Relaxed surfaces of NaY2Hf4C2N5 (R-3m)

Miller indices refer to the conventional cell with roughly a = 3.3 Å, c = 57.6 Å. A slab's termination, or an adsorbate's site, needn't be the most stable one. Unless it was free, the lattice is the bulk crystal's, which may come from another functional.

A (0001) slab (4 C, 8 Hf, 10 N, 2 Na and 4 Y atoms), relaxed in PBEsol:
28
Lattice="3.2973 0 0 0 5.711 0 0 0 34.5113" pbc="T T F"
Na 0 5.67 7.957
N 1.649 0.923 9.396
N 0 3.835 9.461
Hf 0 1.928 10.326
Hf 1.649 4.742 10.401
C 0 0.001 11.879
C 1.649 2.851 11.859
Hf 1.649 0.953 13.031
Hf 0 3.803 13.048
N 0 1.908 14.406
N 1.649 4.754 14.405
Y 0 0 15.823
Y 1.649 2.854 15.827
N 1.649 0.952 17.256
N 0 3.807 17.256
Y 0 1.903 18.688
Y 1.649 4.761 18.685
N 1.649 2.86 20.106
N 0 5.707 20.106
Hf 1.649 0.951 21.48
Hf 0 3.812 21.463
C 0 1.902 22.633
C 1.649 4.764 22.652
Hf 1.649 2.873 24.11
Hf 0 5.687 24.185
N 0 3.78 25.05
N 1.649 0.981 25.115
Na 0 1.944 26.555

A (0001) slab (2 C, 4 Hf, 5 N, 1 Na and 2 Y atoms), relaxed in PBEsol with the first 7 atoms held:
14
Lattice="3.2973 0 0 -1.6486 2.8555 0 0 0 32.7464" pbc="T T F"
C 0 0 11.866
Hf 1.649 0.952 13.038
N 0 1.904 14.405
Y 0 0 15.825
N 1.649 0.952 17.256
Y 0 1.904 18.687
N 0 0 20.106
Na 0 0 7.799
N 1.649 0.952 9.376
Hf 0 1.904 10.393
Hf 1.649 0.952 21.473
C 0 1.904 22.608
Hf 0 0 24.177
N 1.649 0.952 24.942
